Trigonal YLiAu4 from first principles

This crystal was modelled from YPdAu4 (R3m; itself a constructed crystal) by replacing Pd by Li.

Method
We optimised the atoms and lattice with plane-wave r2SCAN in our DFT code, keeping the symmetry. For comparison we relaxed it with PBEsol (our DFT code).

Computing times, on virtual CPUs of a shared AMD EPYC server
Method | k-points | One run
r2SCAN (our DFT code) | 9×9×9 | 98 s on 1 CPU
PBEsol (our DFT code) | 9×9×9 | 54 s on 1 CPU
r2SCAN-L (VASP) | 9×9×9 | not given
SCAN (VASP) | 9×9×9 | not given
HSE06 (our DFT code) | 7×7×7 | 78 s on 6 CPUs
HSEsol (our DFT code) | 7×7×7 | 63 s on 6 CPUs
One run is the wall time to compute the 6-atom cell from scratch, at fixed geometry with those k-points, plus any analysis of its bands, orbitals and charges, which differs between methods.

The plasma energy is the unscreened one, from the bands' slopes on the Fermi surface, which was sampled on a fine grid of its own, and not on the k-mesh. It is not the plasmon's energy, which is shifted by transitions between bands. Among metals that have been measured, Drude fits to optical data mostly come within 10% of such values for simple and noble metals. They are up to about 40% lower for transition metals and their compounds, and lower still for strongly correlated ones. The mean over directions is a root mean square. Spin-orbit coupling can matter with Au: in tests on metals with 5d elements, it lowered the plasma energy by 5% typically and 17% at most. The resistivity is only the part that phonons cause in a perfect, ordered crystal, by the Boltzmann equation with harmonic phonons and no thermal expansion. In tests, half of 74 compounds measured 1.1 to 2 times r2SCAN's value, or 1.2 to 2.1 times PBEsol's, in part from their defects. A quarter measured more, carbides often several times as much, and a few about a third less than was computed. Spin-orbit coupling is left out, and can matter with Au: in tests with Ta, W, Re, Ir and Pt, leaving it out put the resistivity 4 to 36% low. With a mean free path under about 3 nm a real metal's resistivity begins to saturate. That is left out, and may be why PBEsol puts titanium's and vanadium's about 25% high. Vanadium's is 60% high in r2SCAN, which makes its coupling too strong. The mean over directions is the inverse of the mean conductivity, and is near a polycrystal's value.

Structure
Trigonal, R3m (No. 160, hexagonal axes), with a = 5.533 Å, c = 12.392 Å
Y 3a (0, 0, 0.0089)
Li 3a (0, 0, 0.6241)
Au 3a (0, 0, 0.2544), 9b (0.0005, 0.5002, 0.1259)

Properties
Method | Formation energy (eV/atom) | Volume per atom (Å³) | Resistivity from phonons at 300 K (mean over directions), in μΩ cm | Drude plasma energy (mean over directions), in eV
r2SCAN | −0.630 | 18.25 | 84.9 | 3.24
PBEsol | −0.608 | 17.73 | 66.1 | 2.76

It has no band gap in r2SCAN. It has none in HSE06 or HSEsol either.

Stability
At 0 K, r2SCAN finds no imaginary vibration in a supercell of 48 atoms.